Relaxed structures from a DFT study of the 180° domain wall on (11-20) in R3c LiNb0.750Ta0.250O3

They can include metastable forms and reference structures, such as a clean host or a free molecule. Learned potentials proposed many of the starting structures, and made any amorphous part.

The alloy with the wall at one place (44 Li, 33 Nb, 132 O and 11 Ta atoms), relaxed in r2SCAN+rVV10:
220
Lattice="9.2122 2.9537 0 -9.2122 5.9075 0 4.599 1.4826 28.1136" pbc="T T T"
O -1.553 2.261 0.3
O 3.058 4.883 0.347
O -6.167 5.217 0.297
O -1.556 7.854 0.339
O 3.148 2.043 0.634
O -1.458 5.003 0.63
Nb -0.499 6.505 1.247
Nb 1.803 0.586 1.281
Nb -2.817 3.545 1.281
Ta 4.14 3.532 1.271
Li 0.186 3.574 1.315
Li 7.087 3.593 1.298
Li -4.428 6.527 1.323
Li 2.469 6.543 1.303
O 5.458 4.989 1.948
O 0.857 7.944 1.947
O 5.443 2.285 2.215
O 0.837 5.232 2.217
O 0.87 1.933 2.263
O -3.735 4.889 2.256
O -1.429 3.398 2.826
O -6.035 6.352 2.829
O 3.172 3.764 2.936
O -1.434 6.716 2.926
O 7.765 3.506 3.172
O 3.164 6.469 3.175
Nb -0.53 2.059 3.828
Li 2.49 2.082 3.816
Nb -5.135 5.014 3.839
Li -2.122 5.03 3.829
Nb 1.787 4.99 3.831
Li 0.188 7.948 3.828
Li 4.77 4.996 3.852
Ta -2.796 7.955 3.857
O 0.878 3.492 4.503
O -3.73 6.444 4.497
O 0.875 0.772 4.732
O -3.728 3.729 4.731
O 5.498 3.394 4.843
O 0.886 6.347 4.847
O 3.192 4.884 5.409
O -1.422 7.83 5.397
O -1.414 2.26 5.476
O -6.028 5.213 5.483
O 3.178 2.019 5.724
O -1.419 4.973 5.732
Nb 1.765 0.597 6.384
Nb -2.84 3.55 6.387
Li 0.156 3.538 6.395
Nb 4.079 3.535 6.387
Li 7.063 3.55 6.384
Li -4.435 6.501 6.389
Ta -0.491 6.485 6.383
Li 2.5 6.493 6.388
O 5.497 4.978 7.053
O 0.875 7.93 7.052
O 5.481 2.257 7.307
O 0.871 5.219 7.308
O 0.881 1.925 7.374
O -3.721 4.88 7.374
O -1.414 3.398 7.958
O 3.187 3.735 8.038
O -6.03 6.355 7.953
O -1.424 6.701 8.04
O 7.782 3.496 8.294
O 3.19 6.451 8.283
Nb -5.145 5.027 8.949
Li -2.134 5.019 8.943
Li 4.782 5.014 8.941
Ta -2.804 7.953 8.939
Nb -0.533 2.066 8.952
Li 2.48 2.063 8.954
Nb 1.781 5.018 8.965
Li 0.197 7.975 8.958
O 0.882 3.497 9.61
O -3.721 6.439 9.607
O 10.101 3.737 9.851
O 0.886 6.355 9.942
O 5.498 6.683 9.854
O 5.491 3.388 9.956
O 3.188 4.878 10.511
O -1.422 7.827 10.515
O 7.788 5.207 10.598
O 3.182 8.155 10.593
O 3.189 2.016 10.842
O -1.416 4.974 10.844
Li 0.168 3.549 11.517
Ta 4.107 3.536 11.486
Li 7.094 3.538 11.502
Nb 10.984 3.551 11.514
Li -4.454 6.498 11.495
Nb -0.531 6.492 11.515
Li 2.472 6.493 11.509
Nb 6.377 6.494 11.501
O 5.481 4.975 12.168
O 0.872 7.934 12.166
O 5.482 2.266 12.425
O 0.882 5.223 12.419
O 0.881 1.934 12.487
O -3.724 4.885 12.495
O -1.414 3.397 13.056
O -6.021 6.352 13.054
O 3.18 3.737 13.15
O -1.435 6.683 13.161
O 7.781 3.493 13.394
O 3.18 6.453 13.391
Ta 4.1 7.96 14.049
Li 2.476 2.045 14.055
Nb 6.385 2.056 14.073
Li -2.125 4.989 14.056
Nb 1.804 4.988 14.055
Li 4.775 5.035 14.076
Nb 8.677 5.006 14.063
Li 0.199 7.993 14.065
O 0.861 3.511 14.72
O -3.75 6.463 14.725
O 10.082 3.761 14.963
O 5.476 6.719 14.965
O 5.475 3.399 15.074
O 0.877 6.351 15.064
O 3.176 4.893 15.627
O -1.436 7.844 15.63
O 7.746 5.233 15.685
O 3.145 8.188 15.684
O 3.153 2.039 15.945
O -1.451 4.986 15.942
Ta 4.111 3.536 16.617
Nb 11.024 3.54 16.625
Li 0.15 3.581 16.588
Li 7.11 3.579 16.575
Li -4.468 6.54 16.607
Nb -0.479 6.481 16.572
Li 2.519 6.528 16.568
Nb 6.394 6.518 16.653
O 5.443 5.001 17.262
O 0.839 7.96 17.263
O 5.341 2.271 17.595
O 9.957 4.894 17.554
O 0.734 5.214 17.598
O 5.346 7.848 17.558
O 3.057 3.719 18.234
O 7.671 6.331 18.192
O -1.54 6.658 18.221
O 3.07 9.291 18.193
O 7.576 3.597 18.521
O 2.961 6.557 18.525
Nb -2.584 7.989 19.135
Li 3.654 2.067 19.2
Li -0.97 5.019 19.185
Li 5.929 5.022 19.216
Ta 1.981 5.061 19.155
Nb 8.919 5.065 19.173
Li 1.309 7.979 19.208
Nb 4.284 8.025 19.209
O 0.658 3.608 19.842
O -3.949 6.563 19.841
O 5.274 3.37 20.101
O 0.663 6.313 20.106
O 9.854 3.712 20.163
O 5.242 6.664 20.159
O 7.541 5.199 20.72
O 2.933 8.156 20.728
O 2.938 4.84 20.826
O -1.663 7.801 20.809
O 2.949 2.135 21.065
O -1.663 5.086 21.055
Li 1.362 3.603 21.738
Nb 4.328 3.606 21.711
Li 8.202 3.57 21.711
Ta 11.215 3.604 21.731
Li 3.626 6.515 21.714
Nb 6.636 6.546 21.716
Li -3.26 6.558 21.729
Nb -0.288 6.552 21.753
O 5.236 5.103 22.397
O 0.643 8.057 22.394
O 9.852 4.859 22.631
O 5.239 7.82 22.632
O 5.224 2.248 22.728
O 0.612 5.197 22.723
O 2.911 3.72 23.29
O -1.689 6.682 23.273
O 7.541 6.342 23.369
O 2.934 9.29 23.377
O 7.546 3.63 23.607
O 2.936 6.577 23.613
Li 3.627 2.118 24.257
Ta 6.596 2.136 24.268
Li -0.967 5.083 24.277
Nb 2.029 5.073 24.27
Li 5.923 5.055 24.296
Nb 8.925 5.071 24.285
Li 1.335 7.994 24.301
Nb 4.336 8.028 24.276
O 0.635 3.608 24.943
O -3.956 6.569 24.944
O 5.251 3.365 25.186
O 0.634 6.317 25.19
O 9.843 3.727 25.284
O 5.232 6.687 25.286
O 7.544 5.189 25.847
O 2.972 4.843 25.909
O -1.64 7.798 25.899
O 2.936 8.148 25.852
O 12.169 5.093 26.162
O 7.555 8.035 26.166
Li 1.312 3.54 26.812
Li 8.202 3.549 26.799
Li -3.252 6.488 26.817
Li 3.639 6.511 26.789
Nb 6.617 6.538 26.842
Nb -0.315 6.551 26.846
Nb 1.999 9.498 26.817
Ta 4.281 3.58 26.862
O 5.265 5.081 27.479
O 0.663 8.034 27.486
O 5.355 2.232 27.768
O 9.97 4.864 27.813
O 0.752 5.185 27.771
O 5.366 7.814 27.819
